Relaxed surfaces of NbAu8 (I4/mmm)

Miller indices refer to the conventional cell with roughly a = 10.6 Å, c = 2.9 Å. A slab's termination, or an adsorbate's site, needn't be the most stable one. Unless it was free, the lattice is the bulk crystal's, which may come from another functional.

A (110) slab (16 Au and 2 Nb atoms), relaxed in r2SCAN with the first 6 atoms held:
18
Lattice="2.8633 0 0 1.4316 7.4768 0 0 0 27.2495" pbc="T T F"
Au 1.432 0 12.351
Au 2.863 2.496 12.383
Au 1.432 4.98 12.383
Au 0 0 14.898
Au 1.432 2.496 14.867
Au 2.863 4.98 14.867
Au 1.432 0 7.412
Au 2.863 2.517 7.356
Au 1.432 4.96 7.356
Nb 0 0 9.869
Au 1.432 2.461 9.9
Au 2.863 5.015 9.9
Au 2.863 2.461 17.349
Au 1.432 5.015 17.349
Nb 1.432 0 17.381
Au 0 0 19.838
Au 1.432 2.517 19.894
Au 2.863 4.96 19.894

A (310) slab (32 Au and 4 Nb atoms), relaxed in r2SCAN with the first 15 atoms held:
36
Lattice="2.8633 0 0 1.4316 16.7186 0 0 0 28.1408" pbc="T T F"
Au 1.432 1.102 11.822
Au 2.863 6.682 11.845
Au 1.432 12.236 11.859
Au 1.432 4.46 12.956
Nb 2.863 10.031 12.961
Au 1.432 15.602 12.967
Au 2.863 2.241 14.1
Au 1.432 7.826 14.063
Au 2.863 13.38 14.077
Au 2.863 5.548 15.202
Au 1.432 11.134 15.166
Au 2.863 16.713 15.188
Nb 1.432 3.344 16.305
Au 2.863 8.915 16.31
Au 1.432 14.491 16.299
Au 2.863 16.58 7.212
Au 1.432 14.314 8.087
Au 1.432 9.967 8.174
Au 1.432 2.311 8.562
Au 2.863 7.624 8.623
Au 2.863 12.12 9.15
Au 1.432 5.416 9.478
Nb 2.863 0.053 9.623
Au 2.863 14.546 10.705
Au 2.863 3.382 10.755
Au 1.432 9.022 10.824
Au 2.863 1.084 17.354
Au 2.863 12.147 17.476
Au 2.863 5.108 18.087
Au 1.432 7.465 18.337
Au 2.863 9.757 19.024
Nb 1.432 14.095 18.991
Au 1.432 2.827 19.087
Au 2.863 16.446 19.388
Au 1.432 11.72 20.396
Au 2.863 14.079 21.353

A (100) slab (24 Au and 3 Nb atoms), relaxed in r2SCAN with the first 15 atoms held:
27
Lattice="2.8633 0 0 0 10.5738 0 0 0 32.4146" pbc="T T F"
Au 1.432 1.743 12.663
Au 1.432 5.287 12.677
Au 1.432 8.831 12.663
Au 0 0 14.451
Au 0 3.544 14.464
Au 0 7.03 14.464
Au 1.432 1.756 16.207
Nb 1.432 5.287 16.207
Au 1.432 8.817 16.207
Au 0 0 17.964
Au 0 3.544 17.95
Au 0 7.03 17.95
Au 1.432 5.287 19.738
Au 1.432 1.743 19.751
Au 1.432 8.831 19.751
Au 0 0 8.102
Au 1.432 2.012 9.383
Au 1.432 8.561 9.383
Au 0 3.88 10.759
Au 0 6.694 10.759
Nb 0 0 10.912
Nb 0 0 21.503
Au 0 3.88 21.656
Au 0 6.694 21.656
Au 1.432 2.012 23.032
Au 1.432 8.561 23.032
Au 0 0 24.313

A (210) slab (40 Au and 5 Nb atoms), relaxed in r2SCAN with the first 27 atoms held:
45
Lattice="2.8633 0 0 0 23.6437 0 0 0 30.5528" pbc="T T F"
Au 0 3.158 12.127
Au 0 11.036 12.119
Au 0 18.889 12.133
Au 1.432 0.779 12.886
Au 1.432 8.678 12.938
Nb 1.432 16.551 12.912
Au 0 6.3 13.698
Au 0 14.212 13.692
Au 0 22.065 13.705
Au 1.432 3.943 14.483
Au 1.432 11.796 14.497
Au 1.432 19.708 14.491
Au 0 1.585 15.302
Nb 0 9.457 15.276
Au 0 17.33 15.25
Au 1.432 7.119 16.056
Au 1.432 14.972 16.07
Au 1.432 22.85 16.062
Au 0 20.494 16.847
Au 0 4.703 16.861
Au 0 12.615 16.855
Nb 1.432 2.364 17.641
Au 1.432 10.237 17.615
Au 1.432 18.135 17.667
Au 0 0.026 18.42
Au 0 7.879 18.434
Au 0 15.757 18.426
Au 0 0.853 7.976
Au 1.432 22.114 8.478
Au 0 19.784 8.915
Au 1.432 2.394 9.871
Au 1.432 17.665 9.913
Nb 0 23.624 10.567
Au 0 15.434 10.671
Au 1.432 13.162 11.222
Au 1.432 21.28 11.316
Au 1.432 21.279 19.237
Au 1.432 5.753 19.331
Au 0 3.481 19.882
Nb 0 18.935 19.986
Au 1.432 1.25 20.64
Au 1.432 16.521 20.682
Au 0 22.775 21.638
Au 1.432 20.444 22.075
Au 0 18.062 22.577
